Relaxed crystal structures

Ca6Si2O (P21/c), relaxed in r2SCAN:
{"group": "P2_1/c", "cell": {"a": 6.769, "b": 6.882, "c": 11.75, "beta": 125.12}, "sites": [["Ca", "4e", 0.1768, 0.0134, 0.2445], ["Ca", "4e", 0.238, 0.7159, 0.0353], ["Ca", "4e", 0.3201, 0.2035, 0.0363], ["Si", "4e", 0.2598, 0.0408, 0.7503], ["O", "2a", 0, 0, 0]]}
